Relaxed structures: Ibam SiSe2(010) on Pna21 CdP2(100)

4 cells of SiSe2(010) on 5 of CdP2(100), with [001] along [012]; the film is strained by +1.4% and −2.1% in the plane and +0.6% along its normal. The learned potential PET-MAD placed the film on the substrate, for up to three pairs of terminations. DFT then relaxed up to 6 Å on each side of the interface, with the rest of the substrate held and the rest of the film rigid, and the same atoms of each slab alone.

The interface (40 Cd, 80 P, 64 Se and 32 Si atoms), relaxed in r2SCAN+rVV10:
216
Lattice="-10.3401 5.4024 0 -5.1701 -10.8047 0 0 0 50.4" pbc="T T F"
P -5.818 -8.306 6.52
P -10.988 -2.904 6.52
P -5.818 -2.904 6.52
P -10.988 2.499 6.52
P -5.818 2.499 6.52
Cd -12.715 -4.758 6.806
Cd -7.545 -4.758 6.806
Cd -2.375 -4.758 6.806
Cd -7.545 0.645 6.806
Cd -2.375 0.645 6.806
P -12.099 -6.962 7.813
P -6.929 -6.962 7.813
P -12.099 -1.56 7.813
P -6.929 -1.56 7.813
P -1.759 -1.56 7.813
P -4.46 -9.308 7.965
P -9.63 -3.906 7.965
P -4.46 -3.906 7.965
P -9.63 1.497 7.965
P -4.46 1.497 7.965
P -8.552 -7.787 9.071
P -13.722 -2.385 9.071
P -8.552 -2.385 9.071
P -3.382 -2.385 9.071
P -8.552 3.017 9.071
Cd -10.326 -5.959 9.411
Cd -5.156 -5.959 9.411
Cd -10.326 -0.557 9.411
Cd -5.156 -0.557 9.411
Cd -10.326 4.845 9.411
Cd -7.752 -8.645 11.304
Cd -12.922 -3.242 11.304
Cd -7.752 -3.242 11.304
Cd -2.582 -3.242 11.304
Cd -7.752 2.16 11.304
P -11.135 -5.085 11.639
P -5.965 -5.085 11.639
P -11.135 0.318 11.639
P -5.965 0.318 11.639
P -0.795 0.318 11.639
P -12.153 -6.628 12.763
P -6.983 -6.628 12.763
P -12.153 -1.226 12.763
P -6.983 -1.226 12.763
P -1.813 -1.226 12.763
P -14.738 -4.176 12.888
P -9.568 -4.176 12.888
P -4.398 -4.176 12.888
P -9.568 1.226 12.888
P -4.398 1.226 12.888
P -13.72 -5.72 14.011
P -8.55 -5.72 14.011
P -3.38 -5.72 14.011
P -8.55 -0.317 14.011
P -3.38 -0.317 14.011
Cd -10.337 -7.562 14.346
Cd -5.167 -7.562 14.346
Cd -10.337 -2.16 14.346
Cd -5.167 -2.16 14.346
Cd -10.337 3.242 14.346
Cd -12.922 -4.861 16.264
Cd -7.752 -4.861 16.264
Cd -2.582 -4.861 16.264
Cd -7.752 0.541 16.264
Cd -2.582 0.541 16.264
P -5.965 -8.421 16.599
P -11.135 -3.019 16.599
P -5.965 -3.019 16.599
P -11.135 2.384 16.599
P -5.965 2.384 16.599
P -12.153 -6.877 17.723
P -6.983 -6.877 17.723
P -12.153 -1.475 17.723
P -6.983 -1.475 17.723
P -1.813 -1.475 17.723
P -14.738 -3.927 17.847
P -9.568 -3.927 17.847
P -4.398 -3.927 17.847
P -9.568 1.475 17.847
P -4.398 1.475 17.847
P -8.55 -7.786 18.971
P -13.72 -2.384 18.971
P -8.55 -2.384 18.971
P -3.38 -2.384 18.971
P -8.55 3.019 18.971
Cd -10.337 -5.943 19.306
Cd -5.167 -5.944 19.306
Cd -10.337 -0.541 19.306
Cd -5.167 -0.541 19.306
Cd -10.337 4.861 19.306
Cd -7.756 -8.644 21.228
Cd -12.888 -3.251 21.204
Cd -7.722 -3.255 21.208
Cd -2.618 -3.221 21.248
Cd -7.726 2.167 21.218
P -11.181 0.33 21.532
P -5.944 0.332 21.546
P -11.097 -5.083 21.558
P -5.942 -5.08 21.564
P -0.826 0.297 21.555
P -7.022 -1.194 22.64
P -12.175 -6.594 22.68
P -7.03 -6.591 22.678
P -12.235 -1.186 22.674
P -1.891 -1.194 22.723
P -14.695 -4.231 22.758
P -9.499 -4.224 22.828
P -9.55 1.173 22.769
P -4.361 1.187 22.834
P -4.373 -4.206 22.86
Cd -5.001 -7.497 23.904
Cd -10.151 -2.034 23.863
Cd -10.125 3.358 23.871
Cd -10.126 -7.436 23.966
Cd -5.053 -2.044 24.029
P -8.415 -0.177 24.025
P -13.577 -5.567 24.052
P -8.379 -5.571 24.112
P -3.279 -5.61 24.11
P -3.283 -0.177 24.131
Se -6.196 -3.09 26.527
Se -10.996 -5.263 26.576
Se -11.203 -0.592 26.633
Se -5.534 -7.899 26.752
Se -2.39 -2.479 26.752
Se -4.214 2.107 26.836
Se -7.521 0.544 27.285
Se -9.517 4.547 27.323
Si -7.464 -8.158 27.948
Si -4.324 -2.932 27.861
Si -12.14 1.045 27.915
Si -10.037 -6.803 27.96
Si -4.894 -9.624 28.136
Si -12.664 -5.576 28.113
Si -6.883 -1.476 28.05
Si -9.498 -0.221 28.114
Se -3.789 -4.887 28.906
Se -8.068 -6.206 28.956
Se -8.793 -2.165 29.105
Se -13.28 -3.629 29.157
Se -6.812 -9.852 29.334
Se -4.979 -1.26 29.27
Se -11.747 -7.203 29.413
Se -10.433 1.424 29.385
Se -5.206 -7.382 31.702
Se -10.376 -4.68 31.702
Se -6.622 -3.75 31.702
Se -2.621 -1.979 31.702
Se -11.792 -1.049 31.702
Se -7.791 0.722 31.702
Se -4.037 1.652 31.702
Se -9.207 4.353 31.702
Si -3.328 -6.919 32.913
Si -5.913 -5.565 32.892
Si -8.498 -4.218 32.913
Si -11.083 -2.864 32.892
Si -0.743 -1.517 32.913
Si -3.328 -0.163 32.892
Si -5.914 1.185 32.913
Si -8.498 2.538 32.892
Se -7.789 -6.031 34.105
Se -4.038 -5.105 34.107
Se -12.96 -3.33 34.105
Se -9.208 -2.403 34.107
Se -5.204 -0.629 34.105
Se -1.453 0.298 34.107
Se -10.374 2.073 34.105
Se -6.623 2.999 34.107
Se -9.084 -8.732 36.553
Se -5.329 -7.802 36.552
Se -14.254 -6.031 36.553
Se -10.499 -5.101 36.552
Se -6.499 -3.33 36.553
Se -2.744 -2.4 36.552
Se -11.669 -0.629 36.553
Se -7.914 0.301 36.552
Si -4.62 -9.617 37.743
Si -9.79 -6.916 37.743
Si -2.035 -4.215 37.743
Si -7.205 -1.514 37.743
Si -7.206 -8.27 37.764
Si -12.376 -5.568 37.764
Si -4.621 -2.867 37.764
Si -9.791 -0.166 37.764
Se -6.497 -10.083 38.955
Se -11.667 -7.382 38.955
Se -7.915 -6.455 38.957
Se -3.912 -4.68 38.955
Se -13.085 -3.754 38.957
Se -9.082 -1.979 38.955
Se -5.33 -1.053 38.957
Se -10.5 1.648 38.957
Se -5.205 -7.372 41.427
Se -10.375 -4.671 41.427
Se -6.616 -3.77 41.432
Se -2.62 -1.97 41.427
Se -11.786 -1.068 41.432
Se -7.79 0.732 41.427
Se -4.031 1.633 41.432
Se -9.201 4.334 41.432
Si -3.327 -6.926 42.638
Si -5.911 -5.571 42.638
Si -8.497 -4.225 42.638
Si -11.081 -2.87 42.638
Si -0.742 -1.524 42.638
Si -3.326 -0.169 42.638
Si -5.912 1.178 42.638
Si -8.496 2.532 42.638
Se -7.783 -6.008 43.858
Se -4.041 -5.148 43.868
Se -12.953 -3.307 43.858
Se -9.211 -2.447 43.868
Se -5.198 -0.606 43.858
Se -1.456 0.254 43.868
Se -10.368 2.095 43.858
Se -6.626 2.955 43.868

The strained slab of Ibam SiSe2(010) alone (64 Se and 32 Si atoms), relaxed in r2SCAN+rVV10:
96
Lattice="-10.3401 5.4024 0 -5.1701 -10.8047 0 0 0 30.24" pbc="T T F"
Se -9.055 -8.709 6.6
Se -5.311 -7.84 6.583
Se -14.222 -6.006 6.598
Se -10.479 -5.145 6.58
Se -6.466 -3.29 6.595
Se -2.724 -2.423 6.593
Se -11.634 -0.588 6.59
Se -7.892 0.276 6.592
Si -7.179 -8.269 7.813
Si -9.763 -6.919 7.813
Si -12.347 -5.567 7.813
Si -14.932 -4.216 7.811
Si -4.594 -2.857 7.82
Si -7.178 -1.507 7.817
Si -9.764 -0.158 7.815
Si -12.349 1.194 7.813
Se -6.47 -10.065 9.027
Se -11.641 -7.364 9.027
Se -7.88 -6.463 9.016
Se -3.886 -4.66 9.024
Se -13.049 -3.76 9.015
Se -9.059 -1.959 9.024
Se -5.299 -1.057 9.029
Se -10.469 1.642 9.024
Se -5.182 -7.374 11.494
Se -10.352 -4.673 11.494
Se -6.597 -3.743 11.494
Se -2.597 -1.972 11.494
Se -11.768 -1.042 11.494
Se -7.767 0.73 11.494
Se -4.012 1.66 11.494
Se -9.182 4.361 11.494
Si -5.889 -5.558 12.684
Si -8.474 -4.21 12.706
Si -11.059 -2.856 12.684
Si -13.645 -1.509 12.706
Si -3.304 -0.155 12.684
Si -5.889 1.192 12.706
Si -8.474 2.546 12.684
Si -11.06 3.893 12.706
Se -7.765 -6.023 13.897
Se -4.013 -5.097 13.899
Se -12.935 -3.322 13.897
Se -9.184 -2.396 13.899
Se -5.18 -0.621 13.897
Se -1.428 0.305 13.899
Se -10.35 2.08 13.897
Se -6.598 3.006 13.899
Se -9.06 -8.725 16.345
Se -5.305 -7.795 16.345
Se -14.23 -6.023 16.345
Se -10.475 -5.093 16.345
Se -6.474 -3.322 16.345
Se -2.72 -2.392 16.345
Se -11.645 -0.621 16.345
Se -7.89 0.309 16.345
Si -9.766 -6.908 17.535
Si -14.936 -4.207 17.535
Si -7.181 -1.506 17.535
Si -12.351 1.195 17.535
Si -7.182 -8.262 17.556
Si -12.352 -5.561 17.556
Si -4.597 -2.86 17.556
Si -9.767 -0.158 17.556
Se -6.473 -10.075 18.747
Se -11.643 -7.374 18.747
Se -7.891 -6.448 18.749
Se -3.888 -4.673 18.747
Se -13.061 -3.746 18.749
Se -9.058 -1.972 18.747
Se -5.306 -1.045 18.749
Se -10.476 1.656 18.749
Se -5.181 -7.364 21.219
Se -10.351 -4.663 21.219
Se -6.592 -3.762 21.224
Se -2.596 -1.962 21.219
Se -11.762 -1.061 21.224
Se -7.766 0.739 21.219
Se -4.007 1.64 21.224
Se -9.177 4.342 21.224
Si -5.887 -5.564 22.43
Si -8.473 -4.217 22.43
Si -11.057 -2.863 22.43
Si -13.643 -1.516 22.43
Si -3.302 -0.162 22.43
Si -5.888 1.185 22.43
Si -8.472 2.54 22.43
Si -11.058 3.886 22.43
Se -7.759 -6.001 23.65
Se -4.017 -5.14 23.661
Se -12.929 -3.3 23.65
Se -9.187 -2.439 23.661
Se -5.174 -0.598 23.65
Se -1.432 0.262 23.661
Se -10.344 2.103 23.65
Se -6.602 2.963 23.661
